Relaxed point defects in SiMg2Te4 (I-4)

Each is one defect in a periodic cell, named by the atoms that it adds and removes. Nearby atoms may have rearranged, and its site needn't be the most stable one. Unless it was free, the lattice is the bulk crystal's, which may come from another functional.

Te in place of one Si atom (Mg16Si7Te33, charge +2), relaxed in r2SCAN+rVV10:
56
Lattice="-12.2258 0 0 0 -12.2258 0 -6.1129 -6.1129 12.0561" pbc="T T T"
Te -12.172 -12.067 0.028
Si -12.215 -6.139 0.025
Mg -3.055 -3.084 0.036
Mg -9.076 -9.114 0.148
Te -4.554 -10.949 1.512
Te -1.509 -7.489 1.528
Te -7.607 -1.331 1.529
Te -7.646 -7.232 1.614
Te -4.493 -4.934 1.573
Te -10.682 -4.833 1.561
Te -1.664 -1.243 1.774
Te -10.194 -10.939 2.103
Mg -6.076 -9.094 2.912
Mg -6.1 -3.161 2.98
Mg -12.184 -9.167 3.12
Mg -12.176 -3.072 3.094
Te -8.045 -10.624 4.328
Te -4.291 -13.773 4.374
Te -14.045 -4.632 4.422
Te -10.377 -13.737 4.534
Te -14.063 -10.709 4.478
Te -4.308 -7.629 4.47
Te -10.476 -7.485 4.472
Te -7.95 -4.611 4.489
Mg -6.094 -12.356 6.016
Mg -12.266 -12.247 6.038
Si -3.085 -9.175 6.045
Si -9.296 -9.094 5.995
Mg -6.13 -6.141 6.012
Si -3.035 -3.075 5.984
Mg -12.326 -6.128 6.082
Si -9.228 -3.138 6.081
Te -7.625 -8.01 7.546
Te -4.627 -4.276 7.529
Te -13.737 -14.08 7.583
Te -4.647 -10.467 7.589
Te -10.768 -10.401 7.561
Te -10.81 -4.33 7.632
Te -7.695 -14.097 7.694
Te -13.767 -7.975 7.654
Mg -9.166 -6.131 8.93
Mg -15.243 -12.246 9.049
Mg -15.291 -6.063 8.967
Mg -9.241 -12.174 9.081
Te -7.392 -16.497 10.098
Te -17.111 -7.768 10.297
Te -11.079 -13.75 10.431
Te -13.433 -10.641 10.434
Te -13.544 -16.81 10.531
Te -7.364 -10.708 10.513
Te -10.898 -7.634 10.492
Te -17.004 -13.782 10.567
Mg -9.229 -15.236 11.93
Si -12.22 -12.177 12.042
Mg -15.255 -9.21 12.005
Si -12.214 -6.127 12.034

Mg in place of one Te atom (Mg17Si8Te31, charge +2), relaxed in r2SCAN+rVV10:
56
Lattice="-12.2258 0 0 0 -12.2258 0 -6.1129 -6.1129 12.0561" pbc="T T T"
Mg -2.989 -9.291 0.024
Si -6.033 -6.009 0.059
Si -11.904 -12.293 0.374
Te -1.637 -7.259 1.428
Te -7.672 -1.352 1.402
Te -7.661 -7.309 1.479
Te -4.589 -11.072 1.572
Te -10.669 -4.934 1.553
Te -4.52 -4.716 1.585
Te -1.521 -1.316 1.656
Mg -9.906 -12.084 2.321
Mg -6.149 -9.174 2.859
Mg -12.378 -3.275 2.986
Mg -6.099 -3.001 3.081
Mg -12.684 -8.647 3.438
Te -8.086 -10.657 4.316
Te -4.357 -7.634 4.328
Te -14.107 -10.751 4.409
Te -7.964 -4.553 4.398
Te -10.691 -13.84 4.523
Te -4.286 -13.732 4.527
Te -10.47 -7.481 4.473
Te -14.093 -4.686 4.637
Mg -6.189 -12.189 5.934
Mg -6.142 -6.122 5.948
Si -9.11 -15.252 6.041
Si -9.295 -9.116 6.008
Si -3.139 -9.149 5.956
Mg -12.36 -12.186 6.12
Si -3.157 -3.117 6.136
Mg -12.21 -6.038 6.256
Te -4.764 -10.301 7.496
Te -7.671 -7.918 7.526
Te -7.577 -13.982 7.566
Te -10.767 -10.413 7.589
Te -13.795 -8.003 7.574
Te -13.844 -14.021 7.708
Te -4.726 -4.371 7.657
Te -10.609 -4.216 7.705
Mg -15.445 -12.06 8.919
Mg -9.217 -12.268 9.011
Mg -15.429 -6.266 9.031
Mg -8.986 -6.034 9.181
Te -13.461 -16.981 10.307
Te -17.01 -13.791 10.428
Te -13.423 -10.721 10.404
Te -7.36 -10.733 10.4
Te -10.901 -7.675 10.422
Te -10.995 -13.786 10.579
Te -17.161 -7.749 10.572
Te -7.113 -16.87 10.778
Mg -14.273 -14.415 10.977
Mg -15.321 -9.327 11.918
Si -18.286 -12.244 11.974
Mg -9.055 -9.139 12.008
Si -12.169 -6.13 11.952

Mg in place of one Te atom (Mg17Si8Te31, charge +4), loosely relaxed in r2SCAN+rVV10:
56
Lattice="-12.2258 0 0 0 -12.2258 0 -6.1129 -6.1129 12.0561" pbc="T T T"
Si -6.048 -6.005 0.072
Te -7.618 -1.486 1.336
Te -1.642 -7.415 1.411
Te -7.664 -7.264 1.541
Te -1.573 -1.196 1.549
Te -4.601 -11.076 1.568
Te -10.725 -5.006 1.607
Te -4.48 -4.8 1.623
Mg -6.008 -9.046 2.827
Mg -12.327 -3.177 2.892
Mg -6.037 -3.06 3.107
Mg -8.988 -12.369 3.22
Mg -12.61 -8.724 3.43
Te -4.299 -7.549 4.398
Te -8.035 -4.508 4.385
Te -4.262 -13.68 4.481
Te -14.136 -10.725 4.462
Te -10.382 -7.558 4.456
Te -14.064 -4.594 4.5
Te -10.776 -13.789 4.643
Te -7.686 -10.495 4.611
Mg -6.19 -6.081 5.917
Si -3.128 -9.104 6.006
Si -9.171 -15.268 6.082
Si -9.255 -9.09 6.116
Mg -12.222 -6.04 6.094
Si -3.109 -3.069 6.055
Mg -6.003 -12.255 6.154
Mg -12.435 -12.074 6.237
Te -4.719 -4.298 7.545
Te -7.629 -14.017 7.614
Te -4.707 -10.244 7.617
Te -13.734 -7.947 7.562
Te -7.657 -7.843 7.593
Te -13.856 -14.023 7.707
Te -10.734 -10.385 7.66
Te -10.791 -4.169 7.654
Mg -15.335 -6.098 8.848
Mg -15.479 -12.128 8.955
Mg -9.297 -6.094 8.959
Mg -9.2 -12.247 9.056
Te -13.464 -16.92 10.335
Te -7.332 -16.816 10.375
Te -13.477 -10.741 10.419
Te -7.331 -10.715 10.436
Te -16.997 -7.725 10.446
Te -10.99 -7.715 10.442
Te -17.055 -13.852 10.469
Te -11.047 -13.757 10.543
Mg -14.312 -14.387 11.069
Si -6.496 -6.521 11.621
Si -12.193 -6.105 11.944
Mg -9.233 -15.41 12.007
Si -6.114 -12.3 11.997
Mg -15.375 -9.466 11.998
Mg -9.168 -9.225 11.972

Mg in place of one Te atom (Mg17Si8Te31, charge +3, atomic moments summing to 0.5 μB), loosely relaxed in r2SCAN+rVV10:
56
Lattice="-12.2258 0 0 0 -12.2258 0 -6.1129 -6.1129 12.0561" pbc="T T T"
Mg -3.006 -9.282 0.035
Si -6.017 -6.004 0.039
Si -11.974 -12.348 0.318
Te -1.647 -7.238 1.424
Te -7.666 -1.366 1.398
Te -7.646 -7.295 1.468
Te -4.598 -11.072 1.571
Te -10.652 -4.941 1.6
Te -4.518 -4.719 1.589
Te -1.536 -1.295 1.717
Mg -9.899 -12.147 2.34
Mg -6.157 -9.171 2.863
Mg -12.381 -3.29 3.009
Mg -6.095 -3.006 3.092
Mg -12.674 -8.632 3.426
Te -8.101 -10.66 4.301
Te -4.361 -7.627 4.327
Te -14.096 -10.74 4.4
Te -7.975 -4.546 4.403
Te -10.713 -13.834 4.539
Te -4.27 -13.732 4.518
Te -10.462 -7.474 4.478
Te -14.108 -4.7 4.644
Mg -6.184 -12.186 5.904
Si -3.135 -9.147 5.943
Mg -6.149 -6.114 5.944
Si -9.113 -15.238 6.043
Si -9.294 -9.118 6.001
Mg -12.372 -12.168 6.137
Si -3.15 -3.114 6.138
Mg -12.209 -6.034 6.256
Te -4.762 -10.308 7.478
Te -7.662 -7.923 7.525
Te -7.566 -13.968 7.56
Te -10.766 -10.393 7.598
Te -13.795 -8.008 7.569
Te -13.833 -14.031 7.714
Te -4.743 -4.353 7.655
Te -10.624 -4.194 7.704
Mg -15.451 -12.078 8.898
Mg -9.182 -12.225 8.978
Mg -15.449 -6.274 8.962
Mg -9.009 -6.032 9.12
Te -13.487 -17 10.299
Te -17.019 -13.792 10.443
Te -13.422 -10.726 10.385
Te -10.889 -7.671 10.431
Te -7.314 -10.668 10.451
Te -10.959 -13.767 10.558
Te -17.149 -7.818 10.594
Te -7.133 -16.886 10.773
Mg -14.269 -14.429 10.985
Si -18.255 -12.241 12.006
Mg -15.282 -9.387 11.962
Mg -9.07 -9.108 12.043
Si -12.174 -6.13 11.951

Si in place of one Te atom (Mg16Si9Te31, charge -2), loosely relaxed in r2SCAN+rVV10:
56
Lattice="-12.2258 0 0 0 -12.2258 0 -6.1129 -6.1129 12.0561" pbc="T T T"
Si -12.179 -6.169 0.039
Si -6.138 -6.185 0.038
Mg -9.172 -3.051 0.026
Si -12.222 -12.235 0.188
Mg -9.222 -9.579 0.371
Te -1.751 -1.376 1.43
Te -7.61 -1.212 1.532
Te -4.521 -10.967 1.552
Te -7.676 -7.443 1.601
Te -1.536 -7.366 1.602
Te -10.672 -4.858 1.616
Te -4.586 -4.904 1.58
Si -10.918 -11.11 1.728
Mg -12.222 -2.884 2.894
Mg -12.202 -9.259 2.98
Mg -5.999 -9.107 3.035
Mg -6.135 -3.065 3.018
Te -10.548 -13.007 3.627
Te -4.306 -13.744 4.465
Te -14.144 -10.6 4.466
Te -7.792 -10.645 4.492
Te -10.445 -7.641 4.495
Te -13.889 -4.531 4.468
Te -7.99 -4.49 4.451
Te -4.323 -7.518 4.573
Mg -12.182 -12.168 5.747
Si -9.428 -15.032 5.891
Si -15.22 -15.264 6.013
Si -9.134 -9.154 6.036
Mg -6.221 -5.975 6.033
Mg -6.113 -12.276 6.106
Si -3.114 -9.135 6.112
Mg -12.183 -6.098 6.14
Te -13.622 -13.962 7.483
Te -10.683 -10.501 7.528
Te -7.627 -14.094 7.573
Te -7.582 -7.924 7.621
Te -4.536 -4.273 7.606
Te -4.605 -10.471 7.68
Te -13.748 -7.932 7.669
Te -10.658 -4.346 7.652
Mg -9.124 -12.305 8.999
Mg -15.251 -12.325 9.076
Mg -15.312 -6.132 9.131
Mg -9.116 -6.102 9.074
Te -11 -7.666 10.416
Te -13.506 -16.762 10.528
Te -7.296 -16.831 10.531
Te -10.962 -13.79 10.503
Te -7.318 -10.779 10.465
Te -13.482 -10.728 10.53
Te -17.121 -7.671 10.562
Te -16.965 -13.884 10.661
Mg -9.231 -9.306 11.927
Mg -9.09 -15.295 12.035
Si -12.179 -6.095 12.012

Si in place of one Mg atom (Mg31Si17Te64, charge +2), relaxed in r2SCAN+rVV10:
112
Lattice="0 -12.2258 -12.0561 -12.2258 0 -12.0561 12.2258 0 -12.0561" pbc="T T T"
Te -1.685 -10.604 -31.844
Si 3.043 -9.276 -30.18
Te -4.521 -10.422 -28.667
Te 1.47 -10.438 -28.597
Te -1.471 -7.903 -28.598
Mg -3.028 -12.219 -27.116
Mg 9.145 -12.218 -27.138
Mg 3.026 -6.117 -27.116
Te -7.362 -10.671 -25.685
Te -1.231 -10.664 -25.689
Te 4.851 -10.691 -25.682
Te 1.23 -7.674 -25.686
Te -4.852 -7.648 -25.683
Te -1.23 -4.553 -25.683
Si -6.107 -12.214 -24.119
Si 0.004 -12.218 -24.115
Si 12.122 -12.213 -24.07
Mg -3.046 -9.164 -24.106
Mg 3.044 -9.175 -24.105
Mg 9.083 -9.239 -24.1
Mg -9.087 -9.103 -24.104
Si -6.09 -6.097 -24.109
Si -0.006 -6.12 -24.114
Si 6.106 -6.122 -24.117
Mg 3.061 -3.09 -24.107
Te -4.552 -10.995 -22.543
Te 1.551 -10.991 -22.536
Te 7.621 -11.003 -22.506
Te -7.623 -7.338 -22.512
Te -1.553 -7.349 -22.536
Te 4.55 -7.343 -22.543
Te -4.547 -4.868 -22.526
Te 1.553 -4.889 -22.547
Te -1.588 -1.253 -22.491
Te -10.772 -10.865 -22.411
Mg -6.074 -9.17 -21.101
Mg -0.001 -9.17 -21.103
Mg 6.069 -9.169 -21.101
Mg -0.001 -3.099 -21.105
Te -10.542 -7.734 -19.786
Te -7.915 -10.755 -19.706
Te -1.818 -10.714 -19.659
Te 4.282 -10.716 -19.651
Te -4.285 -7.625 -19.652
Te 1.817 -7.624 -19.663
Te 7.916 -7.587 -19.714
Te -1.824 -4.611 -19.653
Te 4.305 -4.614 -19.67
Te 1.831 -1.555 -19.691
Te -7.941 -4.621 -19.638
Te -4.288 -1.495 -19.641
Mg -0.004 -12.216 -18.095
Si -3.05 -9.174 -18.078
Si 3.049 -9.163 -18.081
Si 9.182 -9.062 -18.127
Mg -6.083 -6.107 -18.097
Mg 0.004 -6.125 -18.095
Mg 6.104 -6.101 -18.081
Si -3.049 -3.062 -18.077
Si 3.071 -3.078 -18.085
Mg 0.065 -0.082 -18.104
Mg 6.124 -0.013 -18.077
Te -7.706 -7.916 -16.608
Te -4.626 -10.395 -16.513
Te 1.488 -10.397 -16.512
Te -1.489 -7.942 -16.509
Te 4.627 -7.944 -16.517
Te -10.737 -4.306 -16.522
Te -4.603 -4.289 -16.494
Te 1.513 -4.314 -16.516
Te 7.618 -4.294 -16.52
Te -7.625 -1.824 -16.496
Te -1.493 -1.808 -16.521
Te 4.608 -1.82 -16.518
Mg 3.051 -12.2 -15.096
Mg -3.054 -6.14 -15.094
Mg 3.082 -6.119 -15.087
Mg 9.175 -6.088 -15.067
Mg 3.049 -0.026 -15.066
Te -7.349 -4.578 -13.651
Te -4.879 -1.535 -13.65
Te -1.266 -10.646 -13.601
Te -4.865 -7.668 -13.623
Te 1.268 -7.689 -13.603
Te 4.873 -4.57 -13.624
Te 1.226 -1.562 -13.627
Te 7.355 -1.543 -13.619
Te -1.257 -4.655 -13.538
Te -10.969 -1.458 -13.535
Mg 9.158 -3.069 -12.064
Mg -3.063 -3.024 -12.054
Mg 3.069 -3.046 -12.069
Si 6.089 -0.015 -12.051
Si 0.104 -6.124 -12.015
Te -4.542 -4.884 -10.504
Te -7.686 -1.226 -10.505
Te -1.555 -1.225 -10.492
Te 4.547 -1.248 -10.471
Te -1.453 -7.474 -10.357
Te 1.59 -4.858 -10.437
Si 0.001 -9.17 -9.057
Mg 0 -3.014 -9.052
Mg -6.115 -3.055 -9.046
Mg 6.111 -3.059 -9.045
Te -1.834 -4.555 -7.636
Te -4.306 -1.499 -7.615
Te 1.822 -1.503 -7.6
Mg -0.07 -6.03 -6.05
Si 3.046 -3.051 -6.022
Si -3.071 -3.032 -6.028
Mg 6.082 -0.008 -6.043
Te -1.514 -1.797 -4.457

Mg in place of one Si atom (Mg33Si15Te64, charge -2), relaxed in r2SCAN+rVV10:
112
Lattice="0 -12.2258 -12.0561 -12.2258 0 -12.0561 12.2258 0 -12.0561" pbc="T T T"
Te -1.8 -10.685 -31.756
Si -3.036 -9.175 -30.156
Te -4.595 -10.405 -28.576
Te 1.499 -10.431 -28.584
Te -1.511 -7.913 -28.572
Mg 3.064 -12.221 -27.138
Mg -3.052 -6.106 -27.118
Te -7.337 -10.68 -25.689
Te -1.251 -10.688 -25.681
Te 4.862 -10.683 -25.674
Te 1.253 -7.652 -25.686
Te -4.867 -7.649 -25.681
Te -1.245 -4.573 -25.687
Si -6.121 -12.22 -24.106
Mg -9.202 -9.208 -24.073
Mg -3.067 -9.167 -24.111
Mg 3.061 -9.157 -24.114
Si -6.113 -6.114 -24.094
Si 0.005 -6.102 -24.112
Mg -3.022 -3.018 -24.069
Mg 0.001 0 -24.101
Te -7.668 -7.356 -22.557
Te -4.558 -4.87 -22.557
Te -4.567 -10.974 -22.534
Te 1.546 -10.974 -22.541
Te 7.661 -10.989 -22.533
Te -1.551 -7.362 -22.546
Te 4.568 -7.353 -22.54
Te 1.55 -4.88 -22.537
Te -10.538 -10.877 -22.424
Te -1.687 -1.346 -22.421
Mg -0.083 -3.07 -21.15
Mg -12.139 -9.153 -21.149
Mg -6.145 -9.179 -21.1
Mg -0.006 -9.164 -21.09
Mg 6.122 -9.172 -21.118
Mg -6.079 -3.046 -21.099
Te 4.317 -10.706 -19.653
Te -4.321 -7.633 -19.674
Te 1.821 -7.636 -19.65
Te 7.922 -7.626 -19.656
Te -7.902 -4.595 -19.673
Te 4.306 -4.6 -19.658
Te 1.803 -1.542 -19.701
Te -7.9 -10.722 -19.597
Te -1.792 -10.723 -19.634
Te -10.393 -7.6 -19.618
Te -1.827 -4.628 -19.619
Te -4.32 -1.507 -19.597
Mg 0.002 -0.001 -18.155
Si -9.157 -9.16 -18.067
Si -3.066 -9.163 -18.09
Si 3.053 -9.187 -18.066
Mg -6.112 -6.114 -18.083
Mg -0.004 -6.11 -18.098
Mg 6.113 -6.113 -18.089
Si -9.158 -3.064 -18.09
Si -3.066 -3.069 -18.067
Si 3.037 -3.051 -18.101
Mg -6.12 -0.004 -18.071
Mg 6.122 0.001 -18.069
Te -1.498 -7.909 -16.563
Te -10.726 -4.32 -16.562
Te -4.63 -10.4 -16.54
Te 1.535 -10.419 -16.47
Te -7.621 -7.905 -16.486
Te 4.609 -7.92 -16.514
Te -4.602 -4.323 -16.486
Te 1.511 -4.312 -16.517
Te 7.617 -4.305 -16.514
Te -7.593 -1.828 -16.542
Te -1.497 -1.796 -16.53
Te 4.596 -1.823 -16.519
Mg -9.177 -6.08 -15.071
Mg -3.046 -6.149 -15.07
Mg 3.053 -6.12 -15.061
Mg -3.06 -0.006 -15.083
Mg -3.071 -12.154 -15.022
Mg -9.151 -0.074 -15.026
Te -1.346 -10.559 -13.744
Te -10.878 -1.665 -13.748
Te -4.86 -7.666 -13.603
Te 1.244 -7.654 -13.631
Te -7.361 -4.563 -13.607
Te -1.252 -4.575 -13.629
Te 4.869 -4.579 -13.626
Te -4.861 -1.544 -13.619
Te 1.255 -1.54 -13.624
Te 7.339 -1.548 -13.629
Mg -3.012 -9.213 -12.097
Si -6.112 -6.114 -12.07
Si -0.004 -6.122 -12.055
Mg -3.06 -3.069 -12.058
Mg 3.069 -3.062 -12.054
Mg -9.212 -3.016 -12.105
Si 0.001 -0.001 -12.052
Si 6.121 -0.007 -12.048
Te -1.548 -7.345 -10.48
Te -4.567 -4.873 -10.485
Te 1.553 -4.864 -10.49
Te -1.545 -1.252 -10.483
Te 4.565 -1.253 -10.477
Te -7.663 -1.239 -10.48
Mg -6.12 -3.053 -9.065
Mg 0.009 -3.062 -9.035
Te -1.818 -4.591 -7.594
Te -4.315 -1.521 -7.597
Te 1.796 -1.504 -7.58
Mg 0.005 -6.118 -6.042
Si -3.051 -3.04 -6.01
Mg 0.001 -0.002 -5.957
Te -1.535 -1.809 -4.413
